Relaxed surfaces of Ni3V2O8 (P21/c)

Miller indices refer to the conventional cell with roughly a = 6.0 Å, b = 4.9 Å, c = 10.2 Å, beta = 91.0°. A slab's termination, or an adsorbate's site, needn't be the most stable one. Unless it was free, the lattice is the bulk crystal's, which may come from another functional.

A (100) slab (12 Ni, 32 O and 8 V atoms), relaxed in r2SCAN:
52
Lattice="4.795 0 0 0 10.2664 0 0 0 25.9758" pbc="T T F"
O 3.374 1.926 7.378
O 3.819 7.06 7.378
V 2.723 0.982 8.557
O 3.858 4.492 8.578
V 4.469 6.115 8.557
O 3.334 9.625 8.578
O 1.001 1.066 8.655
Ni 4.708 2.737 8.72
O 1.396 6.2 8.655
Ni 2.484 7.87 8.72
O 3.553 1.662 10.02
Ni 2.43 5.13 10.028
O 3.64 6.796 10.02
Ni 4.763 10.263 10.028
O 1.197 3.435 10.108
O 1.201 8.568 10.108
O 3.487 4.098 11.4
O 3.706 9.231 11.4
O 1.402 0.635 11.466
Ni 2.426 2.362 11.549
V 0.392 4.166 11.514
O 0.995 5.769 11.466
Ni 4.766 7.495 11.549
V 2.005 9.299 11.514
O 1.023 3.294 12.833
O 1.374 8.427 12.833
O 3.421 1.713 13.143
O 3.772 6.846 13.143
Ni 0.029 2.645 14.427
Ni 2.369 7.778 14.426
V 2.79 0.841 14.461
O 3.8 4.371 14.51
V 4.403 5.974 14.461
O 3.393 9.505 14.51
O 1.089 0.909 14.576
O 1.308 6.042 14.576
O 3.594 1.572 15.868
Ni 2.365 5.01 15.948
O 3.598 6.705 15.868
Ni 0.032 10.143 15.948
O 1.155 3.344 15.956
O 1.243 8.478 15.956
Ni 2.311 2.27 17.255
O 3.399 3.94 17.321
Ni 0.087 7.403 17.255
O 3.794 9.074 17.321
O 1.461 0.515 17.397
V 0.326 4.025 17.418
O 0.937 5.648 17.397
V 2.072 9.158 17.418
O 0.976 3.08 18.597
O 1.421 8.214 18.597
